Relaxed point defects in AuGa2 (Fm-3m)

Each is one defect in a periodic cell, named by the atoms that it adds and removes. Nearby atoms may have rearranged, and its site needn't be the most stable one. Unless it was free, the lattice is the bulk crystal's, which may come from another functional.

One Ga vacancy (Au16Ga31), relaxed in r2SCAN:
47
Lattice="-6.099 6.099 -6.099 6.099 6.099 -6.099 6.099 -6.099 -6.099" pbc="T T T"
Ga 4.584 4.584 -16.776
Ga 4.564 1.528 -13.713
Ga 1.528 4.564 -13.713
Ga 4.599 4.599 -13.747
Ga 1.525 1.525 -13.628
Au 6.098 0.006 -12.192
Au 9.15 3.043 -12.192
Au 3.066 3.066 -12.214
Au 0.006 6.098 -12.192
Au 3.043 9.15 -12.192
Ga 4.564 -1.515 -10.67
Ga 1.525 -1.43 -10.673
Ga -1.43 1.525 -10.673
Ga 4.48 1.525 -10.673
Ga 7.624 1.525 -10.673
Ga 1.525 4.48 -10.673
Ga -1.515 4.564 -10.67
Ga 4.564 4.564 -10.677
Ga 1.525 7.624 -10.673
Au 9.15 0.006 -9.155
Au 6.098 3.043 -9.155
Au 3.043 6.098 -9.155
Au 0.006 9.15 -9.155
Au 3.066 -0.016 -9.132
Au -0.016 3.066 -9.132
Ga 1.525 1.525 -7.718
Ga 4.584 -4.578 -7.614
Ga 1.528 -1.515 -7.633
Ga 4.599 -1.549 -7.599
Ga -1.515 1.528 -7.633
Ga 4.564 1.521 -7.633
Ga 7.624 1.525 -7.624
Ga 4.55 4.55 -7.648
Ga -4.578 4.584 -7.614
Ga -1.549 4.599 -7.599
Ga 1.521 4.564 -7.633
Ga 1.525 7.624 -7.624
Au 0.006 0.006 -6.1
Au 3.043 3.043 -6.1
Au 6.083 6.083 -6.115
Ga 1.525 -1.525 -4.574
Ga -1.525 1.525 -4.574
Ga 1.525 1.525 -4.574
Ga 4.574 1.525 -4.574
Ga 1.525 4.574 -4.574
Au 3.043 0.006 -3.048
Au 0.006 3.043 -3.048
